Relaxed point defects in CuIn2AsS2 (I-4m2)

Each is one defect in a periodic cell, named by the atoms that it adds and removes. Nearby atoms may have rearranged, and its site needn't be the most stable one. Unless it was free, the lattice is the bulk crystal's, which may come from another functional.

P in place of one S atom (As9Cu9In18PS17, charge +1), loosely relaxed in r2SCAN:
54
Lattice="-6.1494 -6.1494 -8.4081 -6.1494 6.1494 -8.4081 6.1494 -6.1494 -8.4081" pbc="T T T"
As -6.143 -4.103 -21.101
In -6.167 -2.02 -19.568
S -4.074 -6.27 -18.158
S -4.08 -1.92 -18.164
S -8.087 -2.021 -17.911
Cu -4.198 -4.095 -17.571
Cu -0.031 -8.219 -16.759
Cu -0.032 0.018 -16.758
Cu -8.128 0.026 -16.749
S -2.089 -8.178 -15.662
S -10.234 -0.005 -15.723
S -2.093 -0.023 -15.665
P -5.292 -4.1 -15.558
S -6.087 -0.004 -15.642
S -3.046 -4.098 -15.374
In -6.041 -6.135 -14.185
In -6.044 -2.066 -14.183
In -10.249 -2.008 -14.229
In -2.252 -6.241 -14.071
In -2.25 -1.959 -14.072
As -0.054 -6.073 -12.709
As -8.166 -2.094 -12.689
As -0.051 -2.13 -12.71
As -8.175 2.047 -12.671
As -4.079 2.052 -12.562
As -4.174 -6.233 -12.362
As -4.172 -1.962 -12.365
In -0.009 -0.037 -11.157
In -8.127 -0.026 -11.135
In -8.13 4.121 -11.136
In -0.01 -4.102 -10.999
In 4.103 -4.102 -11.032
In -4.1 -4.097 -10.913
In -4.071 0.095 -10.86
In -4.076 4.007 -10.859
S 2.051 -4.096 -9.577
S -6.204 -4.099 -9.494
S -2.009 -4.093 -9.49
S -6.208 -0.003 -9.486
S -1.931 -0.016 -9.504
S -6.211 4.1 -9.481
Cu -5.643 2.046 -8.797
Cu -2.36 2.054 -8.783
Cu 2.051 -6.127 -8.422
Cu 2.058 -2.076 -8.416
Cu -1.976 -2.066 -8.341
S -4.083 -2.047 -7.319
S 0.065 -2.049 -7.232
S -4.019 2.049 -7.238
In -4.076 -4.101 -5.858
In 0.047 -4.104 -5.8
In 4.073 -4.101 -5.819
In -4.104 -0.046 -5.822
As -2.018 0.041 -4.284

P in place of one S atom (As25Cu25In50PS49, charge -1), relaxed in r2SCAN:
150
Lattice="-10.2489 -10.2489 -8.4081 -10.2489 10.2489 -8.4081 10.2489 -10.2489 -8.4081" pbc="T T T"
In -8.2 -8.2 -22.604
As -6.14 -12.312 -21.033
As -10.249 -8.199 -21.007
As -6.143 -8.199 -21.021
In -6.134 -10.264 -19.442
In -10.25 -10.241 -19.397
In -10.248 -6.156 -19.398
In -6.133 -6.133 -19.442
S -8.167 -10.263 -17.976
S -4.092 -10.247 -17.957
S -4.092 -6.151 -17.957
S -12.331 -6.136 -17.977
S -8.167 -6.136 -17.974
S -12.301 -2.047 -17.96
S -8.196 -2.046 -17.96
S -4.105 -14.343 -17.947
S -16.39 -2.055 -17.947
S -4.105 -2.054 -17.947
Cu -4.101 -12.294 -16.812
Cu 0 -12.295 -16.813
Cu -12.291 -8.197 -16.797
Cu -8.206 -8.197 -16.802
Cu -4.094 -8.199 -16.815
Cu -12.293 -4.099 -16.817
Cu -8.202 -4.1 -16.821
Cu -4.101 -4.104 -16.813
Cu 0 -4.103 -16.813
P -10.248 -8.2 -15.851
S -2.05 -16.4 -15.671
S -6.153 -12.285 -15.674
S -2.05 -12.297 -15.67
S -6.134 -8.199 -15.676
S -2.045 -8.199 -15.669
S -14.345 -4.113 -15.674
S -10.25 -4.081 -15.674
S -6.153 -4.113 -15.674
S -2.049 -4.102 -15.67
S -18.448 0.001 -15.671
S -14.347 -0.003 -15.678
S -10.25 0.004 -15.675
S -6.151 -0.002 -15.678
S -2.049 0.001 -15.672
In -10.249 -10.151 -14.317
In -10.25 -6.25 -14.317
In -2.046 -14.35 -14.201
In 2.047 -14.35 -14.201
In -6.19 -10.238 -14.186
In -2.057 -10.249 -14.197
In 2.059 -10.249 -14.197
In -14.308 -6.161 -14.186
In -6.191 -6.16 -14.185
In -2.058 -6.15 -14.197
In 2.058 -6.15 -14.197
In -14.338 -2.063 -14.215
In -10.25 -2.058 -14.209
In -6.161 -2.062 -14.215
In -2.046 -2.049 -14.2
In 2.046 -2.049 -14.2
In -14.348 2.049 -14.21
In -10.25 2.049 -14.206
In -6.151 2.05 -14.211
In -2.049 2.049 -14.196
As 0.001 -14.359 -12.602
As -4.109 -14.334 -12.627
As 4.109 -14.334 -12.626
As -8.248 -10.262 -12.613
As -4.113 -10.244 -12.615
As 0.001 -10.249 -12.61
As 4.114 -10.244 -12.614
As -4.114 -6.154 -12.614
As 4.113 -6.154 -12.614
As -12.251 -6.138 -12.612
As -8.25 -6.137 -12.613
As 0 -6.149 -12.61
As -12.297 -2.054 -12.608
As -8.202 -2.054 -12.609
As -4.109 -2.064 -12.627
As 0 -2.039 -12.6
As -12.299 2.049 -12.612
As -8.2 2.05 -12.613
As -4.107 2.05 -12.614
In -8.194 -12.288 -11.013
In -4.101 -12.292 -11.019
In 0.001 -12.301 -11.016
In 4.104 -12.292 -11.018
In -12.295 -8.2 -11.042
In -8.201 -8.199 -11.042
In -4.104 -8.199 -11.015
In 0.001 -8.199 -11.016
In 4.106 -8.199 -11.014
In -12.302 -4.111 -11.013
In -8.195 -4.11 -11.013
In -4.102 -4.106 -11.018
In 0.001 -4.097 -11.015
In 4.103 -4.106 -11.018
In -12.297 -0.004 -11.021
In -8.201 -0.004 -11.021
In -4.116 -0.016 -11.035
In -12.296 4.102 -11.021
In -8.2 4.103 -11.021
In -4.115 4.115 -11.035
S -2.052 -4.102 -9.551
S 2.053 -4.102 -9.551
S -2.083 -0.012 -9.568
S -10.248 -8.199 -9.55
S -6.153 -8.199 -9.55
S -2.049 -8.199 -9.549
S 2.051 -8.199 -9.549
S 6.155 -8.199 -9.549
S -10.248 -4.094 -9.539
S -6.142 -4.095 -9.538
S -10.249 0.002 -9.548
S -6.156 0.002 -9.548
S -10.248 4.099 -9.548
S -6.155 4.098 -9.549
S -10.247 8.195 -9.54
Cu -6.15 -10.249 -8.41
Cu -2.049 -10.249 -8.411
Cu 2.048 -10.249 -8.41
Cu 6.15 -10.248 -8.409
Cu -6.15 -6.15 -8.409
Cu 6.15 -6.15 -8.41
Cu -10.249 -6.15 -8.408
Cu -2.049 -6.149 -8.41
Cu 2.048 -6.15 -8.41
Cu -2.046 -2.052 -8.409
Cu 2.046 -2.051 -8.411
Cu -6.148 -2.045 -8.404
Cu -10.249 2.05 -8.408
Cu -6.153 2.05 -8.405
Cu -6.148 6.144 -8.404
S -8.199 -6.151 -7.263
S 0 -6.156 -7.267
S -4.098 -6.148 -7.269
S 4.098 -6.147 -7.27
S -0.001 -2.07 -7.265
S -8.2 -2.048 -7.262
S -4.096 -2.037 -7.266
S -8.203 2.049 -7.262
S -4.111 2.049 -7.27
S -8.2 6.147 -7.262
In -4.088 -4.088 -5.807
In -0.001 -4.094 -5.801
In 4.088 -4.087 -5.807
In -4.059 0.01 -5.778
As -2.048 -4.096 -4.2
As 2.048 -4.096 -4.201
As -2.001 -0.014 -4.204
In -2.052 -2.04 -2.605
Cu 0 0 0

P in place of one S atom (As25Cu25In50PS49, atomic moments summing to 0.8 μB), relaxed in r2SCAN:
150
Lattice="-10.2489 -10.2489 -8.4081 -10.2489 10.2489 -8.4081 10.2489 -10.2489 -8.4081" pbc="T T T"
In -8.198 -8.2 -22.609
As -6.143 -12.313 -21.029
As -10.249 -8.199 -21.014
As -6.145 -8.199 -21.02
In -6.124 -10.263 -19.446
In -10.246 -10.249 -19.424
In -10.247 -6.148 -19.425
In -6.124 -6.135 -19.446
S -8.177 -10.274 -17.978
S -12.316 -6.126 -17.977
S -8.178 -6.124 -17.978
S -12.302 -2.045 -17.956
S -8.194 -2.045 -17.957
S -4.1 -14.346 -17.947
S -4.096 -10.247 -17.949
S -4.097 -6.151 -17.95
S -16.397 -2.053 -17.948
S -4.1 -2.053 -17.948
Cu -12.294 -8.198 -16.866
Cu -8.207 -8.197 -16.872
Cu -4.1 -12.296 -16.812
Cu 0 -12.297 -16.812
Cu -4.109 -8.199 -16.807
Cu 0 -8.199 -16.811
Cu -12.293 -4.097 -16.815
Cu -8.203 -4.096 -16.816
Cu -4.1 -4.103 -16.813
Cu 0 -4.101 -16.812
P -10.248 -8.199 -15.845
S -2.049 -16.401 -15.672
S -6.151 -12.295 -15.673
S -2.049 -12.299 -15.669
S -6.166 -8.199 -15.669
S -2.052 -8.2 -15.664
S -14.346 -4.104 -15.675
S -10.249 -4.072 -15.672
S -6.151 -4.103 -15.673
S -2.049 -4.1 -15.669
S -18.449 0.001 -15.672
S -14.349 0 -15.678
S -10.249 0.008 -15.673
S -6.148 0 -15.677
S -2.049 0.001 -15.672
In -10.251 -10.174 -14.302
In -10.25 -6.225 -14.301
In -2.048 -14.353 -14.202
In 2.048 -14.353 -14.202
In -6.18 -10.255 -14.183
In -2.055 -10.255 -14.194
In 2.054 -10.255 -14.194
In -14.32 -6.142 -14.181
In -6.18 -6.144 -14.182
In -2.055 -6.144 -14.194
In 2.054 -6.144 -14.194
In -14.338 -2.052 -14.21
In -6.16 -2.052 -14.209
In -10.249 -2.045 -14.202
In -2.048 -2.047 -14.202
In 2.047 -2.046 -14.202
In -14.346 2.049 -14.209
In -10.249 2.049 -14.201
In -6.153 2.049 -14.209
In -2.05 2.049 -14.202
As -4.106 -14.335 -12.621
As 0 -14.347 -12.607
As 4.106 -14.334 -12.621
As -8.243 -10.26 -12.619
As -4.11 -10.245 -12.612
As 0 -10.249 -12.607
As 4.109 -10.245 -12.612
As -4.11 -6.154 -12.611
As 4.108 -6.154 -12.611
As -12.257 -6.14 -12.617
As -8.243 -6.139 -12.617
As -0.001 -6.149 -12.606
As -12.297 -2.051 -12.604
As -8.201 -2.051 -12.604
As -4.106 -2.064 -12.62
As 0 -2.051 -12.606
As -12.3 2.049 -12.607
As -8.198 2.05 -12.606
As -4.104 2.05 -12.612
In -8.2 -12.289 -11.013
In -4.104 -12.292 -11.013
In 0.001 -12.297 -11.01
In 4.106 -12.292 -11.013
In -12.293 -8.201 -11.038
In -8.203 -8.2 -11.039
In -4.104 -8.199 -11.01
In 0.001 -8.199 -11.012
In 4.107 -8.2 -11.011
In -12.296 -4.109 -11.013
In -8.201 -4.109 -11.013
In -4.104 -4.107 -11.012
In 0.002 -4.1 -11.009
In 4.107 -4.106 -11.013
In -12.294 -0.002 -11.016
In -8.203 -0.002 -11.016
In -4.123 -0.014 -11.037
In -12.294 4.101 -11.016
In -8.203 4.102 -11.016
In -4.122 4.113 -11.037
S -10.248 -8.199 -9.551
S -6.157 -8.199 -9.55
S 6.159 -8.199 -9.55
S -2.067 -0.022 -9.57
S -2.05 -8.199 -9.547
S 2.053 -8.199 -9.547
S -10.248 -4.096 -9.539
S -6.148 -4.097 -9.539
S -2.053 -4.104 -9.548
S 2.056 -4.104 -9.548
S -10.248 0.001 -9.54
S -6.15 0.002 -9.542
S -10.248 4.099 -9.54
S -6.15 4.097 -9.542
S -10.248 8.196 -9.538
Cu -6.151 -10.248 -8.409
Cu -2.049 -10.248 -8.407
Cu 2.049 -10.248 -8.407
Cu 6.151 -10.248 -8.409
Cu -10.249 -6.151 -8.409
Cu -6.151 -6.151 -8.409
Cu -2.049 -6.151 -8.407
Cu 2.049 -6.151 -8.407
Cu 6.151 -6.151 -8.409
Cu -2.045 -2.053 -8.408
Cu 2.045 -2.054 -8.407
Cu -6.149 -2.047 -8.405
Cu -6.141 2.049 -8.4
Cu -6.149 6.146 -8.405
S -8.2 -6.152 -7.264
S -4.101 -6.15 -7.269
S 0 -6.158 -7.265
S 4.101 -6.15 -7.269
S -8.199 -2.05 -7.261
S -0.001 -2.078 -7.264
S -4.097 -2.047 -7.266
S -8.196 2.049 -7.255
S -4.084 2.049 -7.26
S -8.2 6.149 -7.261
In -4.089 -4.098 -5.801
In 0 -4.106 -5.794
In 4.089 -4.098 -5.801
In -4.071 -0.009 -5.774
As -2.048 -4.099 -4.196
As 2.048 -4.098 -4.196
As -2.008 -0.012 -4.209
In -2.047 -2.042 -2.604
Cu 0 0.001 -0.001
